Relaxed surfaces of Al13Ni12Cu2Ge2 (P-3m1)

Miller indices refer to the conventional cell with roughly a = 4.1 Å, c = 24.8 Å. A slab's termination, or an adsorbate's site, needn't be the most stable one. Unless it was free, the lattice is the bulk crystal's, which may come from another functional.

A (0001) slab (13 Al, 2 Cu, 2 Ge and 12 Ni atoms), relaxed in r2SCAN:
29
Lattice="4.0632 0 0 -2.0316 3.5189 0 0 0 37.3518" pbc="T T F"
Ge 0 2.346 7.068
Ni 2.032 1.173 7.933
Al 0 0 8.583
Cu 0 2.346 9.597
Al 2.032 1.173 10.423
Ni 0 0 11.221
Al 0 2.346 12.102
Ni 2.032 1.173 12.889
Al 0 0 13.72
Ni 0 2.346 14.558
Al 2.032 1.173 15.372
Ni 0 0 16.198
Al 0 2.346 17.031
Ni 2.032 1.173 17.846
Al 0 0 18.676
Ni 0 2.346 19.506
Al 2.032 1.173 20.32
Ni 0 0 21.153
Al 0 2.346 21.979
Ni 2.032 1.173 22.794
Al 0 0 23.632
Ni 0 2.346 24.463
Al 2.032 1.173 25.25
Ni 0 0 26.13
Al 0 2.346 26.929
Cu 2.032 1.173 27.754
Al 0 0 28.769
Ni 0 2.346 29.419
Ge 2.032 1.173 30.284

A (0001) slab with Cl added as an adsorbate (39 Al, 1 Cl, 6 Cu, 6 Ge and 36 Ni atoms), relaxed in r2SCAN with the first 45 atoms held:
88
Lattice="0 7.0378 0 -6.0949 3.5189 0 0 0 37.3518" pbc="T T F"
Ge -4.063 2.346 5.809
Ge 0 2.346 5.809
Ge -2.032 5.865 5.809
Ni -2.032 1.173 6.673
Ni -4.063 4.692 6.673
Ni 0 4.692 6.673
Al 0 0 7.326
Al -2.032 3.519 7.326
Al -4.063 7.038 7.326
Cu -4.063 2.346 8.341
Cu 0 2.346 8.341
Cu -2.032 5.865 8.341
Al -2.032 1.173 9.166
Al -4.063 4.692 9.166
Al 0 4.692 9.166
Ni 0 0 9.97
Ni -2.032 3.519 9.97
Ni -4.063 7.038 9.97
Al -4.063 2.346 10.85
Al 0 2.346 10.85
Al -2.032 5.865 10.85
Ni -2.032 1.173 11.633
Ni -4.063 4.692 11.633
Ni 0 4.692 11.633
Al 0 0 12.468
Al -2.032 3.519 12.468
Al -4.063 7.038 12.468
Ni -4.063 2.346 13.307
Ni 0 2.346 13.307
Ni -2.032 5.865 13.307
Al -2.032 1.173 14.12
Al -4.063 4.692 14.12
Al 0 4.692 14.12
Ni 0 0 14.947
Ni -2.032 3.519 14.947
Ni -4.063 7.038 14.947
Al -4.063 2.346 15.781
Al 0 2.346 15.781
Al -2.032 5.865 15.781
Ni -2.032 1.173 16.595
Ni -4.063 4.692 16.595
Ni 0 4.692 16.595
Al 0 0 17.426
Al -2.032 3.519 17.426
Al -4.063 7.038 17.426
Ni -0.002 2.347 18.255
Ni -2.029 5.866 18.255
Ni -4.063 9.381 18.255
Al -2.032 1.173 19.078
Al -4.063 4.692 19.072
Al 0 4.692 19.078
Ni 0 0 19.907
Ni -2.032 3.519 19.907
Ni -4.063 7.038 19.907
Al -0.001 2.347 20.729
Al -2.03 5.865 20.729
Al -4.063 9.382 20.729
Ni -4.063 4.692 21.542
Ni -2.032 1.173 21.565
Ni 0 4.692 21.565
Al -6.094 3.519 22.392
Al -2.032 3.519 22.392
Al -4.063 7.037 22.392
Ni -4.063 2.347 23.212
Ni -6.094 5.864 23.212
Ni -2.032 5.864 23.212
Al -2.032 1.173 24.026
Al -4.063 4.692 23.993
Al 0 4.692 24.026
Ni -6.087 3.523 24.881
Ni -2.039 3.523 24.881
Ni -4.063 7.029 24.881
Al -0.007 2.35 25.676
Al -2.025 5.869 25.676
Al -4.063 9.376 25.676
Cu -2.032 1.173 26.541
Cu -4.063 4.692 26.468
Cu 0 4.692 26.541
Al -2.016 3.51 27.547
Al -0.016 7.029 27.547
Al -4.063 7.056 27.547
Ni -4.063 2.371 28.13
Ni -6.073 5.852 28.13
Ni -2.053 5.852 28.13
Ge -4.063 4.692 29.018
Ge -2.032 1.173 29.067
Ge 0 4.692 29.067
Cl -4.063 4.692 31.208

A (0001) slab with Cl added as an adsorbate (39 Al, 1 Cl, 6 Cu, 6 Ge and 36 Ni atoms), relaxed in r2SCAN with the first 45 atoms held:
88
Lattice="0 7.0378 0 -6.0949 3.5189 0 0 0 37.3518" pbc="T T F"
Ge -4.063 2.346 5.809
Ge 0 2.346 5.809
Ge -2.032 5.865 5.809
Ni -2.032 1.173 6.673
Ni -4.063 4.692 6.673
Ni 0 4.692 6.673
Al 0 0 7.326
Al -2.032 3.519 7.326
Al -4.063 7.038 7.326
Cu -4.063 2.346 8.341
Cu 0 2.346 8.341
Cu -2.032 5.865 8.341
Al -2.032 1.173 9.166
Al -4.063 4.692 9.166
Al 0 4.692 9.166
Ni 0 0 9.97
Ni -2.032 3.519 9.97
Ni -4.063 7.038 9.97
Al -4.063 2.346 10.85
Al 0 2.346 10.85
Al -2.032 5.865 10.85
Ni -2.032 1.173 11.633
Ni -4.063 4.692 11.633
Ni 0 4.692 11.633
Al 0 0 12.468
Al -2.032 3.519 12.468
Al -4.063 7.038 12.468
Ni -4.063 2.346 13.307
Ni 0 2.346 13.307
Ni -2.032 5.865 13.307
Al -2.032 1.173 14.12
Al -4.063 4.692 14.12
Al 0 4.692 14.12
Ni 0 0 14.947
Ni -2.032 3.519 14.947
Ni -4.063 7.038 14.947
Al -4.063 2.346 15.781
Al 0 2.346 15.781
Al -2.032 5.865 15.781
Ni -2.032 1.173 16.595
Ni -4.063 4.692 16.595
Ni 0 4.692 16.595
Al 0 0 17.426
Al -2.032 3.519 17.426
Al -4.063 7.038 17.426
Ni -4.063 2.346 18.258
Ni -6.093 5.864 18.26
Ni -2.032 5.864 18.258
Al -2.033 1.174 19.077
Al -4.064 4.692 19.077
Al -0.002 4.692 19.077
Ni -0.002 0.004 19.903
Ni -2.037 3.522 19.907
Ni -4.068 7.037 19.903
Al -0.001 2.346 20.737
Al -2.033 5.867 20.733
Al -4.066 9.384 20.733
Ni -2.037 1.178 21.556
Ni -4.06 4.69 21.557
Ni -0.007 4.694 21.556
Al -2.025 3.515 22.391
Al -4.064 7.039 22.386
Al -0.002 7.038 22.386
Ni -4.058 2.353 23.22
Ni -6.077 5.855 23.229
Ni -2.035 5.857 23.22
Al -2.031 1.173 24.012
Al -4.059 4.69 24.027
Al 0 4.692 24.012
Ni -6.09 3.53 24.865
Ni -2.027 3.516 24.888
Ni -4.071 7.028 24.865
Al -4.065 2.354 25.676
Al -6.089 5.862 25.72
Al -2.039 5.862 25.676
Cu -6.088 8.244 26.506
Cu -2.058 8.188 26.506
Cu -4.073 4.697 26.58
Al -1.935 3.463 27.44
Al -0.025 0.016 27.485
Al -4.089 7.051 27.485
Ni -4.058 2.375 28.152
Ni -2.055 5.846 28.152
Ni -6.079 5.856 28.29
Ge -0.01 4.785 29.041
Ge -2.117 8.173 29.041
Ge -3.773 4.524 29.094
Cl -5.32 5.418 30.564
